Relaxed structures: Fm-3m PbSe(100) on Pm-3m PbTiO3(100)

4 cells of PbSe(100) on 5 of PbTiO3(100), with [01-1] along [012]; the film is strained by +1.1% and +1.1% in the plane and −0.1% along its normal. The learned potential PET-MAD placed the film on the substrate, for up to three pairs of terminations. DFT then relaxed up to 6 Å on each side of the interface, with the rest of the substrate held and the rest of the film rigid, and the same atoms of each slab alone.

The interface (75 O, 57 Pb, 32 Se and 25 Ti atoms), relaxed in r2SCAN+rVV10:
189
Lattice="3.9296 7.8592 0 -7.8592 3.9296 0 0 0 56" pbc="T T F"
O -2.101 1.958 7.044
O -6.03 5.888 7.044
O -2.101 5.888 7.044
O 1.829 5.888 7.044
O -2.101 9.817 7.044
Pb -7.421 3.977 7.059
Pb -3.491 3.977 7.059
Pb 0.438 3.977 7.059
Pb -3.491 7.907 7.059
Pb 0.438 7.907 7.059
Ti -1.837 1.986 8.918
O -6.017 3.921 8.927
O -2.087 3.921 8.927
O 1.842 3.921 8.927
Ti -5.766 5.916 8.918
Ti -1.837 5.916 8.918
Ti 2.093 5.916 8.918
O -2.087 7.851 8.927
O 1.842 7.851 8.927
Ti -1.837 9.846 8.918
O -0.039 1.934 8.965
O -3.969 5.864 8.965
O -0.039 5.864 8.965
O -3.969 9.793 8.965
O -0.039 9.793 8.965
O -2.051 1.951 10.941
O -5.981 5.88 10.941
O -2.051 5.88 10.941
O 1.879 5.88 10.941
O -2.051 9.81 10.941
Pb -7.649 3.962 10.973
Pb -3.72 3.962 10.973
Pb 0.21 3.962 10.973
Pb -3.72 7.891 10.973
Pb 0.21 7.891 10.973
O -3.93 1.965 12.901
Ti -1.965 1.965 12.901
O 0 1.965 12.901
O -5.894 3.93 12.901
O -1.965 3.93 12.901
O 1.965 3.93 12.901
Ti -5.894 5.894 12.901
O -3.93 5.894 12.901
Ti -1.965 5.894 12.901
O 0 5.894 12.901
Ti 1.965 5.894 12.901
O -1.965 7.859 12.901
O 1.965 7.859 12.901
O -3.93 9.824 12.901
Ti -1.965 9.824 12.901
Pb 0 0 14.866
O -1.965 1.965 14.866
Pb -3.93 3.93 14.866
Pb 0 3.93 14.866
O -5.894 5.894 14.866
O -1.965 5.894 14.866
O 1.965 5.894 14.866
Pb -3.93 7.859 14.866
Pb 0 7.859 14.866
O -1.965 9.824 14.866
O -3.93 1.965 16.831
Ti -1.965 1.965 16.831
O 0 1.965 16.831
O -5.894 3.93 16.831
O -1.965 3.93 16.831
O 1.965 3.93 16.831
Ti -5.894 5.894 16.831
O -3.93 5.894 16.831
Ti -1.965 5.894 16.831
O 0 5.894 16.831
Ti 1.965 5.894 16.831
O -1.965 7.859 16.831
O 1.965 7.859 16.831
O -3.93 9.824 16.831
Ti -1.965 9.824 16.831
Pb 0 0 18.796
O -1.965 1.965 18.796
Pb -3.93 3.93 18.796
Pb 0 3.93 18.796
O -5.894 5.894 18.796
O -1.965 5.894 18.796
O 1.965 5.894 18.796
Pb -3.93 7.859 18.796
Pb 0 7.859 18.796
O -1.965 9.824 18.796
Ti -2.019 2.059 20.714
O -5.859 3.901 20.714
O -1.924 3.903 20.737
O -3.89 5.855 20.745
Ti -2.035 5.948 20.721
O 0.036 5.872 20.731
Ti 1.903 5.93 20.746
O 0.038 9.754 20.71
Ti -2.038 9.892 20.706
O 0.03 1.903 20.778
Ti -5.949 5.952 20.765
O -5.861 7.826 20.761
O -1.894 7.829 20.752
O 2.01 7.811 20.757
O -3.899 9.797 20.766
Pb -0.069 7.954 22.614
Pb -0.098 0.077 22.727
O -2.002 1.842 22.71
O -1.853 5.873 22.739
O -1.84 9.851 22.692
O -5.829 5.791 22.77
O 1.938 5.892 22.808
Pb -4.051 4.098 22.942
Pb 0.011 4.031 22.969
Pb -4.122 7.879 23.012
Ti -2.101 2.067 24.519
Ti -2.002 9.835 24.493
O -0.034 1.902 24.577
O -1.88 3.89 24.587
Ti -1.95 6.005 24.551
O -1.903 7.862 24.594
O -3.866 9.777 24.568
O -3.908 1.956 24.737
O -5.833 3.88 24.744
Ti -6.105 5.876 24.724
Ti 1.957 6.05 24.711
O -5.865 7.732 24.701
O -3.786 5.88 24.795
O 1.989 7.845 24.827
O 0.065 5.779 24.911
Pb 0 4.825 27.43
Se 2.736 5.809 27.448
Se -6.632 5.762 27.472
Pb -3.894 6.762 27.483
Pb -5.702 3.033 27.561
Se -3.003 3.896 27.64
Se -0.883 7.665 27.644
Pb 1.845 8.543 27.572
Pb -2.922 3.842 30.511
Se 0.014 4.774 30.52
Se -3.912 6.8 30.502
Pb -0.972 7.728 30.507
Se 2.015 8.737 30.495
Pb -4.944 9.713 30.533
Se -1.981 10.7 30.461
Pb -6.839 5.806 30.559
Se -2.929 3.826 33.621
Pb 0.019 4.809 33.621
Se -6.858 5.791 33.621
Pb -3.911 6.773 33.621
Se -0.964 7.756 33.621
Pb 1.983 8.738 33.621
Se -4.893 9.721 33.621
Pb -1.946 10.703 33.621
Pb -2.929 3.826 36.691
Se 0.019 4.809 36.691
Pb -6.858 5.791 36.691
Se -3.911 6.773 36.691
Pb -0.964 7.756 36.691
Se 1.983 8.738 36.691
Pb -4.893 9.721 36.691
Se -1.946 10.703 36.691
Se -2.929 3.826 39.761
Pb 0.019 4.809 39.761
Se -6.858 5.791 39.761
Pb -3.911 6.773 39.761
Se -0.964 7.756 39.761
Pb 1.983 8.738 39.761
Se -4.893 9.721 39.761
Pb -1.946 10.703 39.761
Pb -2.929 3.826 42.831
Se 0.019 4.809 42.831
Pb -6.858 5.791 42.831
Se -3.911 6.773 42.831
Pb -0.964 7.756 42.831
Se 1.983 8.738 42.831
Pb -4.893 9.721 42.831
Se -1.946 10.703 42.831
Se -2.924 3.809 46.028
Pb 0.02 4.802 46.045
Se -6.853 5.774 46.028
Pb -3.91 6.767 46.045
Se -0.959 7.739 46.028
Pb 1.984 8.732 46.045
Se -4.889 9.704 46.028
Pb -1.945 10.696 46.045
Pb -2.953 3.854 48.894
Se 0.021 4.787 48.928
Pb -6.883 5.819 48.894
Se -3.908 6.752 48.928
Pb -0.988 7.783 48.894
Se 1.986 8.717 48.928
Pb -4.918 9.748 48.894
Se -1.943 10.682 48.928

The strained slab of Fm-3m PbSe(100) alone (32 Pb and 32 Se atoms), relaxed in r2SCAN+rVV10:
64
Lattice="3.9296 7.8592 0 -7.8592 3.9296 0 0 0 34.56" pbc="T T F"
Pb -5.82 2.922 6.637
Se -2.983 3.77 6.597
Pb 0.073 4.887 6.641
Se -6.778 5.782 6.594
Pb -4 6.806 6.641
Se -0.885 7.75 6.596
Pb 1.892 8.774 6.64
Se -4.951 9.662 6.598
Pb -2.941 3.829 9.495
Se 0.03 4.796 9.514
Pb -6.845 5.8 9.495
Se -3.908 6.761 9.513
Pb -0.951 7.766 9.495
Se 1.985 8.725 9.513
Pb -4.905 9.724 9.497
Se -1.935 10.69 9.511
Se -2.926 3.832 12.675
Pb 0.021 4.815 12.675
Se -6.856 5.797 12.675
Pb -3.908 6.78 12.675
Se -0.961 7.762 12.675
Pb 1.986 8.744 12.675
Se -4.891 9.727 12.675
Pb -1.944 10.709 12.675
Pb -2.926 3.832 15.745
Se 0.021 4.815 15.745
Pb -6.856 5.797 15.745
Se -3.908 6.78 15.745
Pb -0.961 7.762 15.745
Se 1.986 8.744 15.745
Pb -4.891 9.727 15.745
Se -1.944 10.709 15.745
Se -2.926 3.832 18.815
Pb 0.021 4.815 18.815
Se -6.856 5.797 18.815
Pb -3.908 6.78 18.815
Se -0.961 7.762 18.815
Pb 1.986 8.744 18.815
Se -4.891 9.727 18.815
Pb -1.944 10.709 18.815
Pb -2.926 3.832 21.885
Se 0.021 4.815 21.885
Pb -6.856 5.797 21.885
Se -3.908 6.78 21.885
Pb -0.961 7.762 21.885
Se 1.986 8.744 21.885
Pb -4.891 9.727 21.885
Se -1.944 10.709 21.885
Se -2.921 3.815 25.082
Pb 0.022 4.808 25.099
Se -6.851 5.78 25.082
Pb -3.907 6.773 25.099
Se -0.956 7.745 25.082
Pb 1.987 8.738 25.099
Se -4.886 9.71 25.082
Pb -1.943 10.703 25.099
Pb -2.951 3.86 27.948
Pb -6.88 5.825 27.948
Pb -0.986 7.789 27.948
Pb -4.915 9.754 27.948
Se 0.024 4.793 27.982
Se -3.906 6.758 27.982
Se 1.989 8.723 27.982
Se -1.941 10.688 27.982

The interface (75 O, 57 Pb, 32 Se and 25 Ti atoms), relaxed in r2SCAN+rVV10:
189
Lattice="3.9296 7.8592 0 -7.8592 3.9296 0 0 0 56" pbc="T T F"
O -3.872 2.022 6.893
O 0.057 2.022 6.893
O -5.832 3.98 6.897
O -1.902 3.98 6.897
O -3.872 5.951 6.893
O 0.057 5.951 6.893
O -5.832 7.91 6.897
O -1.902 7.91 6.897
O 2.028 7.91 6.897
O -3.872 9.881 6.893
Ti -2.044 1.895 7.037
Ti -5.974 5.824 7.037
Ti -2.044 5.824 7.037
Ti 1.885 5.824 7.037
Ti -2.044 9.754 7.037
Pb -4.052 3.829 8.729
Pb -0.123 3.829 8.729
Pb -4.052 7.758 8.729
Pb -0.123 7.758 8.729
Pb 3.807 7.758 8.729
O -1.912 2.011 8.862
O -5.841 5.941 8.862
O -1.912 5.941 8.862
O 2.018 5.941 8.862
O -1.912 9.871 8.862
Ti -2.035 1.903 10.882
O -3.887 2.012 10.86
O 0.042 2.012 10.86
O -5.838 3.965 10.862
O -1.908 3.965 10.862
Ti -5.965 5.833 10.882
Ti -2.035 5.833 10.882
Ti 1.895 5.833 10.882
O -3.887 5.941 10.86
O 0.043 5.941 10.86
O -5.838 7.894 10.862
O -1.908 7.894 10.862
O 2.021 7.894 10.862
Ti -2.035 9.762 10.882
O -3.887 9.871 10.86
Pb 0 0 12.802
O -1.965 1.965 12.802
Pb -3.93 3.93 12.802
Pb 0 3.93 12.802
O -5.894 5.894 12.802
O -1.965 5.894 12.802
O 1.965 5.894 12.802
Pb -3.93 7.859 12.802
Pb 0 7.859 12.802
O -1.965 9.824 12.802
O -3.93 1.965 14.767
Ti -1.965 1.965 14.767
O 0 1.965 14.767
O -5.894 3.93 14.767
O -1.965 3.93 14.767
O 1.965 3.93 14.767
Ti -5.894 5.894 14.767
O -3.93 5.894 14.767
Ti -1.965 5.894 14.767
O 0 5.894 14.767
Ti 1.965 5.894 14.767
O -1.965 7.859 14.767
O 1.965 7.859 14.767
O -3.93 9.824 14.767
Ti -1.965 9.824 14.767
Pb 0 0 16.732
O -1.965 1.965 16.732
Pb -3.93 3.93 16.732
Pb 0 3.93 16.732
O -5.894 5.894 16.732
O -1.965 5.894 16.732
O 1.965 5.894 16.732
Pb -3.93 7.859 16.732
Pb 0 7.859 16.732
O -1.965 9.824 16.732
O -3.93 1.965 18.697
Ti -1.965 1.965 18.697
O 0 1.965 18.697
O -5.894 3.93 18.697
O -1.965 3.93 18.697
O 1.965 3.93 18.697
Ti -5.894 5.894 18.697
O -3.93 5.894 18.697
Ti -1.965 5.894 18.697
O 0 5.894 18.697
Ti 1.965 5.894 18.697
O -1.965 7.859 18.697
O 1.965 7.859 18.697
O -3.93 9.824 18.697
Ti -1.965 9.824 18.697
Pb -0.164 0.112 20.63
Pb -4.115 3.993 20.617
Pb -0.126 4.059 20.63
Pb -0.147 7.927 20.619
Pb -4.101 7.987 20.617
O -1.895 1.912 20.651
O -5.832 5.824 20.652
O -1.866 5.875 20.656
O 2.016 5.856 20.66
O -1.89 9.791 20.662
O 0.052 1.827 22.604
O -1.823 3.94 22.61
O -3.911 5.844 22.617
O -5.831 7.826 22.634
O -1.827 7.829 22.643
O -3.89 9.725 22.626
Ti -2.07 2.051 22.66
O -5.778 3.876 22.7
Ti -2.107 5.921 22.651
O 0.061 5.852 22.715
Ti -5.972 5.976 22.66
O 2.062 7.838 22.718
Ti -2.071 9.842 22.677
O 0.045 9.767 22.653
Ti 1.91 5.958 22.756
Pb -0.302 7.888 24.443
Pb -0.239 0.365 24.496
O -1.775 2.035 24.505
Pb -0.362 4.181 24.545
Pb -4.428 3.94 24.606
O -5.833 5.829 24.566
O 2.118 5.779 24.613
O -1.882 5.887 24.556
Pb -4.211 7.947 24.556
O -1.836 9.732 24.586
Pb 2.625 6.699 27.557
Se -2.185 1.999 27.692
Pb 0.866 2.852 27.673
Se -6.029 3.914 27.667
Pb -3.01 4.882 27.708
Se -0.157 5.844 27.68
Se -4.148 7.878 27.728
Pb -1.199 8.994 27.676
Se 2.769 6.87 30.531
Pb -2.138 1.939 30.561
Se 0.81 2.933 30.568
Pb -6.078 3.921 30.593
Se -3.122 4.923 30.594
Pb -0.163 5.892 30.594
Se -1.173 8.836 30.578
Pb -4.109 7.866 30.652
Se -2.133 1.969 33.743
Pb 0.815 2.951 33.743
Se -6.062 3.934 33.743
Pb -3.115 4.916 33.743
Se -0.168 5.899 33.743
Pb 2.779 6.881 33.743
Se -4.098 7.863 33.743
Pb -1.15 8.846 33.743
Pb -2.133 1.969 36.813
Se 0.815 2.951 36.813
Pb -6.062 3.934 36.813
Se -3.115 4.916 36.813
Pb -0.168 5.899 36.813
Se 2.779 6.881 36.813
Pb -4.098 7.863 36.813
Se -1.15 8.846 36.813
Se -2.133 1.969 39.883
Pb 0.815 2.951 39.883
Se -6.062 3.934 39.883
Pb -3.115 4.916 39.883
Se -0.168 5.899 39.883
Pb 2.779 6.881 39.883
Se -4.098 7.863 39.883
Pb -1.15 8.846 39.883
Pb -2.133 1.969 42.953
Se 0.815 2.951 42.953
Pb -6.062 3.934 42.953
Se -3.115 4.916 42.953
Pb -0.168 5.899 42.953
Se 2.779 6.881 42.953
Pb -4.098 7.863 42.953
Se -1.15 8.846 42.953
Se -2.128 1.952 46.15
Pb 0.816 2.945 46.167
Se -6.057 3.917 46.15
Pb -3.114 4.91 46.167
Se -0.163 5.881 46.15
Pb 2.78 6.874 46.167
Se -4.093 7.846 46.15
Pb -1.149 8.839 46.167
Pb -2.157 1.996 49.016
Se 0.817 2.93 49.05
Pb -6.087 3.961 49.016
Se -3.112 4.895 49.05
Pb -0.192 5.926 49.016
Se 2.782 6.86 49.05
Pb -4.122 7.891 49.016
Se -1.148 8.825 49.05
